Relaxed structures from a DFT study of an O vacancy near the interface of amorphous Al2O3 on amorphous In3GaZn2O8

They can include metastable forms and reference structures, such as a clean host or a free molecule. Learned potentials proposed many of the starting structures, and made any amorphous part.

A periodic cell (Al104Ga20In60O315Zn40), relaxed in HSE06:
539
Lattice="11 11 0 -11 11 0 0 0 26.1985" pbc="T T T"
O -3.482 9.472 0.23
O 0.325 10.045 0.189
O 0.328 21.06 0.212
O 7.535 9.447 0.255
In -2.771 3.503 0.392
In -2.736 14.526 0.387
O -5.483 7.181 0.606
O 5.544 7.159 0.627
In 2.568 3.752 0.661
In 2.576 14.735 0.652
Zn -4.081 11.234 0.802
Zn 6.915 11.201 0.814
Zn -7.409 11.344 0.767
Zn 3.6 11.323 0.772
O -1.781 5.149 1.026
Ga -5.275 5.294 1.029
In -1.63 9.093 1.047
In 3.465 7.448 1.077
O 1.307 7.688 1.123
O 5.988 14.167 1.133
O -1.773 16.181 1.051
Ga -5.256 16.28 1.071
In 3.456 18.464 1.109
O 1.303 18.704 1.149
In -1.63 20.07 1.11
O -5.024 14.209 1.156
O 3.864 5.215 1.418
In 0.073 6 1.399
O 3.858 16.211 1.41
In 0.1 16.997 1.445
Zn 0.032 2.409 1.607
Zn 0.076 13.414 1.616
O -1.838 2.233 1.711
O 3.269 9.653 1.736
O -1.796 13.273 1.71
O -7.74 9.676 1.75
Zn 1.334 9.691 1.928
O -7.709 13.04 1.924
O 3.304 13.016 1.922
Zn -9.679 9.704 1.957
O 1.034 3.954 2.277
O 1.054 14.983 2.281
O -1.586 7.487 2.364
O 5.849 11.097 2.441
O -5.157 11.15 2.427
O -1.541 18.481 2.449
O -2.157 10.516 2.528
O 0.88 11.782 2.55
O 8.849 10.475 2.609
O -10.148 11.791 2.572
O -4.503 5.638 2.74
Zn -2.561 5.708 2.725
In -5.664 13.149 2.794
In 5.368 13.1 2.776
O -4.489 16.657 2.805
Zn -2.546 16.73 2.753
O 3.873 7.263 3.135
O -7.066 7.254 3.163
Zn 4.128 5.206 3.423
Ga -0.675 11.082 3.444
Zn 4.114 16.118 3.403
Zn -2.148 2.672 3.546
Ga 10.327 11.075 3.508
Ga -8.677 12.542 3.473
Ga 2.362 12.503 3.481
Zn -2.113 13.729 3.537
O 0.508 6.478 3.584
O 0.224 9.423 3.584
In 4.258 9.411 3.574
In -6.754 9.459 3.583
O 0.585 17.502 3.639
O 0.252 20.434 3.65
O -3.84 12.996 3.931
O -1.594 4.463 4.012
O 7.149 12.908 3.979
Ga -0.86 7.723 4.066
In -3.766 10.71 4.114
O -1.545 15.503 4.052
Zn 2.252 7.081 4.235
O -4.884 8.934 4.188
O 6.13 8.891 4.192
In 7.259 10.654 4.204
O -6.277 14.537 4.218
O 4.717 14.458 4.188
Ga -0.795 18.726 4.159
In 0.616 4.42 4.32
O 3.506 11.291 4.311
O -7.48 11.371 4.286
In 0.669 15.433 4.325
Zn 2.341 18.089 4.316
In -4.657 6.885 4.543
O -0.978 1.454 4.626
O -0.944 12.466 4.573
In 6.46 6.889 4.675
O 2.63 5.267 4.815
O 2.696 16.25 4.838
O 1.77 2.578 4.897
O -2.544 7.104 4.933
O 1.776 13.563 4.872
O -2.439 18.128 5.066
O 2.89 8.638 5.222
O -8.054 8.712 5.228
Zn 1.131 9.435 5.348
Zn 1.18 20.486 5.403
O -2.224 10.157 5.528
In 6.298 13.822 5.646
In -4.643 13.922 5.617
O -4.207 4.954 5.666
O 8.812 10.133 5.665
O -0.279 8.104 5.836
O -4.113 16.008 5.796
O -4.679 11.502 5.941
O -0.149 19.1 5.927
In -2.107 4.948 6.036
O 6.339 11.411 6.035
Zn -6.687 11.563 6.037
Zn 4.334 11.42 6.076
In -1.992 15.987 6.097
In 3.171 3.861 6.152
In 3.145 14.843 6.207
O 0.032 4.858 6.282
O -5.828 6.965 6.296
O 0.164 15.845 6.314
O 5.261 6.98 6.388
In -1.81 12.017 6.423
In 9.195 12.025 6.516
Zn 1.165 12.574 6.494
Zn 1.21 1.614 6.579
O 4.506 13.321 6.608
O -6.407 13.423 6.647
In -2.26 8.379 6.732
O -2.812 13.926 6.7
O -2.89 2.921 6.753
O 1.124 10.64 6.8
O -9.838 10.682 6.865
Zn 0.245 6.586 7.042
In -2.102 19.391 6.952
In 3.779 8.171 7.101
In -7.094 8.314 7.119
Zn 0.408 17.584 7.089
Zn -5.164 5.451 7.304
O -0.374 2.065 7.51
O -0.379 12.91 7.547
Zn -5.011 16.524 7.494
O -1.773 6.434 7.596
O 4.325 10.168 7.612
O -6.706 10.357 7.611
O 2.143 13.781 7.731
O -1.583 17.394 7.685
O 2.2 2.858 7.772
O 1.564 7.781 7.842
O 4.174 4.794 7.943
O -3.896 8.768 7.947
In -4.572 10.79 7.937
O 1.819 18.819 7.87
In 6.467 10.642 8.049
O 4.173 15.664 8.069
O 7.261 8.674 8.214
Ga 0.832 9.505 8.172
Ga 0.954 20.515 8.242
O -2.637 11.526 8.299
O 8.385 11.532 8.409
In 4.023 13.474 8.7
In -6.85 13.664 8.729
O -0.911 9.226 8.822
In -3.087 13.708 8.802
O -0.769 20.175 8.84
O -4.198 4.787 8.919
O 5.979 12.655 8.905
In 7.791 13.745 8.857
O -4.974 12.736 8.973
O -3.985 15.702 9.029
In 0.402 3.114 9.085
In 0.449 13.997 9.077
Zn -2.402 5.598 9.24
O 3.937 7.841 9.173
O -6.655 8.124 9.234
Zn -2.195 16.59 9.368
O -1.563 3.872 9.703
O -1.445 14.785 9.674
In 3.933 5.629 9.804
O 1.709 9.709 9.806
O -9.149 9.809 9.829
In 3.913 9.969 9.814
Zn 2.333 18.534 9.786
Zn 1.918 7.701 9.896
In -4.52 8.171 9.852
In -7.062 10.203 9.862
O 3.328 11.962 9.933
In -1.581 11.027 10.022
In 4.834 16.15 10.048
O -7.602 12.247 10.071
O 5.985 10.109 10.188
O -4.951 10.23 10.157
In 9.37 11.123 10.17
O -0.074 1.429 10.333
O 1.863 4.013 10.322
Ga -1.009 8.085 10.348
In 6.822 8.149 10.293
O -2.633 7.227 10.37
O -0.076 12.348 10.385
O 1.879 14.772 10.36
Ga -0.816 19.096 10.429
O -2.375 18.151 10.499
O 0.269 6.856 10.591
O -6.4 14.712 10.617
O 0.61 17.992 10.629
Zn 1.593 11.493 10.679
Zn -9.409 11.596 10.673
O 4.627 14.208 10.708
O -2.887 12.517 10.793
O 5.636 6.409 10.858
Zn -4.806 12.178 10.88
Zn 5.96 12.538 10.887
O 7.991 12.678 10.865
Zn -4.561 15.601 11.038
O 3.232 17.303 11
O -5.04 6.518 11.122
O 2.833 6.618 11.264
O -1.184 9.525 11.536
Ga -7.952 13.971 11.521
Ga 3.006 13.857 11.596
O -1.187 20.582 11.552
In -1.648 13.819 11.779
In 1.425 16.362 11.79
In -1.801 2.982 11.885
In 1.259 5.402 11.939
O 3.707 9.523 12.021
O -7.32 9.557 12.022
Zn -3.207 6.436 12.147
In -6.563 7.477 12.28
In 4.464 7.456 12.31
O 2.153 12.384 12.324
O -8.882 12.537 12.287
O -0.111 14.979 12.328
O -3.233 15.178 12.334
O -0.188 4.01 12.485
O 6.284 8.487 12.467
O -3.041 4.584 12.64
O -5.591 12.216 12.628
O -4.838 8.548 12.737
O 5.367 12.203 12.669
O 2.888 4.256 12.826
Zn 5.496 10.295 12.758
O 2.919 15.197 12.836
Zn -5.614 10.32 12.924
O -0.955 1.487 13.309
Ga -1.092 8.983 13.313
O -0.939 12.406 13.323
Ga -1.284 20.046 13.395
O -2.334 7.607 13.496
Ga 0.87 1.509 13.596
In -8.642 9.404 13.627
Ga 0.879 12.457 13.609
In 2.468 9.438 13.681
O 0.492 19.415 13.72
O 0.612 8.396 13.771
O 0.856 16.707 13.921
O 3.453 7.55 14.04
Al -0.041 15.237 14.038
O 3.342 18.506 13.985
O 0.801 5.697 14.067
O -5.337 14.892 14.117
Al -3.473 15.204 14.11
Al -0.08 4.215 14.223
Ga -5.092 13.053 14.169
Ga 5.892 13.066 14.165
O 5.664 14.907 14.245
Al -3.498 4.231 14.305
Zn 3.847 4.504 14.376
In 7.283 8.458 14.412
O 7.699 13.435 14.434
Zn 3.831 15.505 14.398
O -9.583 11.013 14.523
O -3.309 13.426 14.507
In -3.9 8.503 14.597
O 6.301 10.333 14.607
O 1.377 10.977 14.571
O -4.668 10.452 14.696
O 0.933 13.934 14.708
O -1.619 15.567 14.733
O 0.943 2.911 14.784
O -1.591 9.95 14.835
O 9.615 10.125 14.95
Al 0.697 18.099 14.896
Al 0.721 7.117 15.004
O -1.576 4.473 15.136
In -1.875 12.092 15.204
In 9.166 12.155 15.232
O -3.732 16.703 15.219
O -3.732 5.711 15.382
O -7.966 9.366 15.697
O 3.057 9.391 15.744
Al -7.409 7.631 15.843
Al -2.046 16.906 15.839
O -0.874 18.251 15.763
O 4.068 5.78 15.911
O -0.822 7.277 15.9
Al 3.674 7.648 15.87
O -5.406 7.684 15.946
O 5.669 7.691 15.897
O -5.761 12.585 15.895
O 5.22 12.552 15.865
O 4.022 16.785 15.929
Al -2.054 5.989 16.003
O 1.934 6.891 16.224
Al -9.178 10.536 16.236
Al 6.129 11.025 16.198
O 1.863 17.861 16.178
O 3.021 3.543 16.293
Al 5.807 5.875 16.331
Al -1.26 8.989 16.324
Al 1.824 10.546 16.282
Al -4.867 11.081 16.302
O 3.002 14.538 16.271
Al -1.212 19.997 16.319
Al -5.258 5.865 16.408
Al 1.233 2.659 16.548
Al 1.205 13.669 16.46
O -2.948 8.479 16.624
O 8.112 8.577 16.643
O -0.631 13.092 16.646
O -0.604 2.091 16.727
Al 2.393 5.208 16.703
O 7.761 11.474 16.734
Al 2.349 16.2 16.71
O -3.183 11.409 16.8
O 0.276 9.744 16.938
O -8.938 12.143 16.877
O 2.016 12.176 16.893
Al -6.445 13.881 16.941
Al 4.538 13.853 16.922
O 0.653 4.349 17.05
O 0.347 20.682 16.951
O 0.638 15.307 17.063
O -5.233 15.185 17.157
O 5.721 15.179 17.212
Al -1.234 3.618 17.383
Al 6.565 8.313 17.425
O -5.52 9.858 17.396
O 5.488 9.867 17.363
O -2.115 16.093 17.392
Al -4.49 8.285 17.492
Al -1.233 14.535 17.469
O -2.125 5.2 17.588
O 8.035 13.916 17.826
O -7.179 7.763 17.865
O 3.852 7.77 17.854
O -2.964 13.874 17.893
O -4.33 17.407 17.906
O -4.414 6.419 17.974
Al -3.76 4.471 18.121
Al -3.729 15.467 18.076
O -8.397 10.282 18.24
O 2.582 10.29 18.209
Al 4.085 9.429 18.317
Al 7.886 12.246 18.306
Al -6.92 9.411 18.355
Al -3.096 12.217 18.366
O 4.203 13.039 18.431
O -6.778 13.052 18.442
O 2.543 5.325 18.455
O 2.524 16.322 18.461
Al 0.824 9.646 18.674
Al -8.448 12.148 18.701
Al 2.537 12.167 18.713
Al 0.855 20.631 18.683
O 1.427 2.592 18.773
Al 2.695 6.99 18.934
O 1.418 13.59 18.87
Al 2.702 17.974 18.972
Al 1.085 4.398 19.064
Al 1.089 15.388 19.099
O -0.8 3.522 19.176
O 1.315 8.029 19.158
O 6.777 8.555 19.208
O -4.546 11.61 19.177
O 6.461 11.632 19.165
O -0.813 14.504 19.231
O 1.326 19.011 19.193
O -4.215 8.561 19.25
O -0.863 9.114 19.267
O 9.311 11.901 19.323
O -0.839 20.113 19.276
O 0.025 5.785 19.444
O -1.672 11.895 19.374
O 0.005 16.768 19.449
Al -0.127 1.869 19.502
O -10.23 11.226 19.557
O 0.773 11.216 19.587
Al -0.114 12.863 19.587
Al -3.806 17.835 19.646
Al -3.816 6.832 19.699
O -3.501 15.782 19.837
O -3.539 4.777 19.875
Al -1.587 5.071 19.93
Al -0.356 7.464 19.903
Al -0.352 18.462 19.912
O -2.101 6.839 20.026
Al -5.93 12.579 19.965
Al 5.068 12.575 19.954
Al -1.589 16.069 19.997
O -2.098 17.838 20.025
O 4.506 9.401 20.119
O -6.491 9.395 20.151
Al 9.468 10.383 20.237
Al -4.646 10.021 20.299
Al 6.358 10.021 20.253
Al -1.529 10.367 20.27
O -7.651 11.925 20.393
O 3.345 11.922 20.392
O 3.407 6.812 20.535
O 3.422 17.8 20.567
O 5.91 6.422 20.835
O 1.814 4.335 20.889
O -5.087 6.431 20.896
O 1.809 15.351 20.926
O 7.953 10.219 21.032
O -5.099 13.883 20.957
O 5.883 13.87 20.969
O -3.045 10.232 21.066
O 0.422 1.932 21.25
Al -6.197 7.806 21.312
Al 4.801 7.802 21.264
O 0.422 12.911 21.319
Al -4.887 15.683 21.311
Al 6.112 15.67 21.327
O -5.444 11.417 21.395
O 5.551 11.399 21.375
Al -7.233 10.528 21.477
Al 3.786 10.526 21.463
Al -10.082 11.22 21.46
Al 0.935 11.195 21.483
O -1.199 4.664 21.614
Al 2.915 5.524 21.625
O 0.126 7.456 21.616
O 2.075 9.849 21.561
O -8.948 9.863 21.551
O 0.127 18.447 21.629
O -0.607 10.411 21.748
O 10.375 10.438 21.733
O -1.186 15.657 21.661
Al 2.92 16.529 21.671
O 6.134 8.819 21.942
O -4.864 8.84 21.973
Al 1.341 3.124 22.076
Al 1.355 14.12 22.102
O 4.335 4.609 22.203
O 4.33 15.593 22.233
Al -4.524 12.739 22.298
Al 6.482 12.708 22.294
Al 1.68 8.165 22.383
Al 1.668 19.187 22.393
Al 0.072 5.775 22.504
Al 0.091 16.781 22.543
O -7.413 8.303 22.589
O 3.601 8.257 22.575
Al 7.525 9.595 22.62
Al -3.471 9.609 22.655
O -2.862 13.315 22.706
O 8.139 13.31 22.686
O -3.853 4.867 22.84
O 1.849 6.311 22.789
O -3.846 15.878 22.827
O 1.861 17.34 22.823
Al -2.203 4.124 22.974
O 2.733 13.412 23.017
O -8.271 13.451 23.009
Al -2.209 15.113 22.999
O 0.589 4.058 23.322
O 3.962 10.92 23.284
O -7.048 10.953 23.285
O 0.628 15.072 23.348
Al -0.58 9.995 23.439
O -10.014 11.448 23.424
Al -0.6 21.005 23.421
O -2.061 8.912 23.468
O 7.005 11.088 23.547
O 0.99 11.406 23.45
Al -6.889 14.434 23.517
Al 4.116 14.395 23.519
O -2.068 19.908 23.453
O -3.986 11.108 23.581
O -1.235 5.899 23.742
O -5.445 13.417 23.688
O 5.557 13.382 23.688
O -1.209 16.912 23.777
O 0.71 8.798 23.853
Al 2.627 11.849 23.882
Al -8.383 11.889 23.873
O 0.699 19.827 23.863
O 4.962 6.423 24.116
O -6.037 6.466 24.086
Al -4.499 5.773 24.237
Al -6.914 7.925 24.219
Al 4.105 7.896 24.202
Al 8.515 12.511 24.247
Al -4.487 16.76 24.245
Al -5.622 10.826 24.338
Al 5.393 10.792 24.328
Al -2.516 12.475 24.256
Al -1.807 7.385 24.401
Al -1.8 18.4 24.416
O -1.69 3.365 24.598
O -1.202 11.32 24.564
O 9.799 11.321 24.555
O -1.675 14.377 24.612
O -3.499 7.13 24.832
O -5.673 9.122 24.81
O 5.348 9.089 24.805
O -3.49 18.115 24.839
Al 0.047 3.817 24.957
Al 0.06 14.83 24.972
Al 0.502 0.586 25.347
O 2.779 8.038 25.337
O -7.021 14.399 25.302
O 3.986 14.369 25.303
Al 0.509 11.589 25.352
O 2.766 19.055 25.36
O -8.678 11.614 25.546
O -4.439 4.636 25.592
Al 0.976 8.389 25.61
O 2.329 11.6 25.556
O 7.433 12.778 25.638
Al -5.338 13.605 25.597
Al 5.658 13.551 25.59
O -4.423 15.609 25.589
Al 0.965 19.413 25.63
O -3.566 12.8 25.66
O 0.412 2.301 25.85
O -0.788 7.766 25.779
Al -4.514 8.221 25.806
Al 6.502 8.202 25.82
O 5.17 11.735 25.821
O -5.839 11.779 25.825
O -0.795 18.792 25.802
O 0.437 13.307 25.852
O 0.99 4.909 25.974
O 0.999 15.917 25.993
